Relaxed structures: K3Ag2AuAs2

The Ag and Au atoms of K3Ag2AuAs2 were arranged in different patterns on the sites that they share. All patterns used one cell of 16 atoms with 6 of these sites, and the atoms and the lattice relaxed.

K3Ag2AuAs2 (P2/c), relaxed in PBEsol (VASP):
{"group": "P2/c", "cell": {"a": 7.71, "b": 6.001, "c": 10.233, "beta": 115.27}, "sites": [["Ag", "2d", 0.5, 0, 0], ["Ag", "2f", 0.5, 0.2461, 0.25], ["As", "4g", 0.2343, 0.2532, 0.9951], ["Au", "2b", 0.5, 0.5, 0], ["K", "2e", 0, 0.2536, 0.25], ["K", "4g", 0.2334, 0.2527, 0.6611]]}

K3Ag2AuAs2 (P2/c), relaxed in r2SCAN (VASP):
{"group": "P2/c", "cell": {"a": 7.78, "b": 6.062, "c": 10.332, "beta": 115.22}, "sites": [["Ag", "2d", 0.5, 0, 0], ["Ag", "2f", 0.5, 0.2449, 0.25], ["As", "4g", 0.2359, 0.254, 0.9953], ["Au", "2b", 0.5, 0.5, 0], ["K", "2e", 0, 0.2548, 0.25], ["K", "4g", 0.2323, 0.253, 0.6606]]}

K3Ag2AuAs2 (P1), relaxed in PBEsol (VASP):
16
Lattice="2.9471 -5.1717 0.0406 -3.0047 -1.7033 -6.9773 5.9077 3.5084 -6.9597" pbc="T T T"
Au 1.436 -2.494 -10.428
Ag 4.409 -2.511 -10.404
Ag 2.936 0.083 -10.426
Ag 4.396 2.633 -10.447
K 2.896 -5.127 -8.576
As -0.044 -3.424 -8.633
K 5.899 0.061 -8.552
As 5.872 -3.376 -8.521
K 2.958 -1.672 -6.922
K 8.824 -1.674 -6.944
K -0.02 -3.432 -5.355
As 2.905 -5.154 -5.316
K 5.868 -3.403 -5.27
As 5.919 0.048 -5.294
Au 2.901 -3.463 -3.46
Ag 1.447 -0.86 -3.502

K3Ag2AuAs2 (P1), relaxed in r2SCAN (VASP):
16
Lattice="2.9638 -5.223 0.05 -3.0528 -1.7258 -7.045 5.9598 3.566 -7.0116" pbc="T T T"
Au 1.428 -2.5 -10.512
Ag 4.433 -2.518 -10.481
Ag 2.952 0.105 -10.508
Ag 4.421 2.672 -10.535
As -0.069 -3.466 -8.737
K 2.896 -5.175 -8.641
As 5.904 -3.392 -8.581
K 5.943 0.081 -8.604
K 2.975 -1.679 -6.97
K 8.888 -1.668 -6.993
K -0.039 -3.468 -5.42
As 2.905 -5.204 -5.35
K 5.901 -3.422 -5.3
As 5.97 0.07 -5.311
Au 2.902 -3.506 -3.485
Ag 1.445 -0.872 -3.537

K3Ag2AuAs2 (P21/m), relaxed in PBEsol (VASP):
{"group": "P2_1/m", "cell": {"a": 7.69, "b": 6.028, "c": 9.845, "beta": 109.94}, "sites": [["Ag", "2b", 0.5, 0, 0], ["Ag", "2e", 0.2523, 0.75, 0.7535], ["As", "2e", 0.2386, 0.75, 0.0069], ["As", "2e", 0.2597, 0.75, 0.4974], ["Au", "2c", 0, 0, 0.5], ["K", "2e", 0.0708, 0.25, 0.8364], ["K", "2e", 0.2405, 0.25, 0.2465], ["K", "2e", 0.4256, 0.25, 0.6585]]}

K3Ag2AuAs2 (P21/m), relaxed in r2SCAN (VASP):
{"group": "P2_1/m", "cell": {"a": 7.751, "b": 6.101, "c": 9.944, "beta": 109.94}, "sites": [["Ag", "2b", 0.5, 0, 0], ["Ag", "2e", 0.2538, 0.75, 0.7545], ["As", "2e", 0.2395, 0.75, 0.0072], ["As", "2e", 0.2577, 0.75, 0.4982], ["Au", "2c", 0, 0, 0.5], ["K", "2e", 0.0703, 0.25, 0.8365], ["K", "2e", 0.2387, 0.25, 0.2463], ["K", "2e", 0.4258, 0.25, 0.6572]]}
